Relaxed point defects in Ni25Si9 (P-3)

Each is one defect in a periodic cell, named by the atoms that it adds and removes. Nearby atoms may have rearranged, and its site needn't be the most stable one. Unless it was free, the lattice is the bulk crystal's, which may come from another functional.

One interstitial H atom (HNi25Si9), relaxed in r2SCAN with the lattice free:
35
Lattice="0 0 -9.5936 -3.3082 -5.73 -9.5936 -3.3082 5.73 -9.5936" pbc="T T T"
Ni -6.586 0.012 -26.648
Ni -5.287 1.805 -24.68
Si -6.586 0.012 -24.28
Ni -5.02 1.926 -22.158
Ni -6.586 0.012 -21.943
Si -4.47 0.069 -20.934
Si -4.286 3.881 -20.934
Ni -4.991 -1.851 -19.813
Ni -6.586 0.012 -19.554
Ni -4.384 0.397 -18.564
Ni -4.045 3.643 -18.564
Ni -3.277 -1.898 -17.967
Si -5.44 -1.95 -17.459
Si -5.46 1.984 -17.459
Ni -3.277 1.922 -16.666
Ni -4.124 -3.534 -16.21
Ni -4.271 -0.347 -16.21
Ni -2.171 0.24 -15.087
Ni -2.374 3.721 -15.087
Si -3.277 -1.898 -14.668
Si -3.277 1.922 -14.116
Ni -4.127 -3.788 -13.72
Ni -4.49 -0.217 -13.72
Ni -2.409 0.411 -12.565
Ni -2.403 3.429 -12.565
Ni -3.277 -1.898 -12.218
Si -1.077 1.816 -11.341
Ni -3.277 1.922 -10.655
Ni -2.462 -3.406 -10.22
Ni -2.38 -0.438 -10.22
H -3.277 -1.898 -10.013
Ni -1.403 1.726 -8.97
Si -2.241 0.001 -7.866
Ni -1.437 -1.813 -6.617
Ni -1.216 -1.689 -4.127
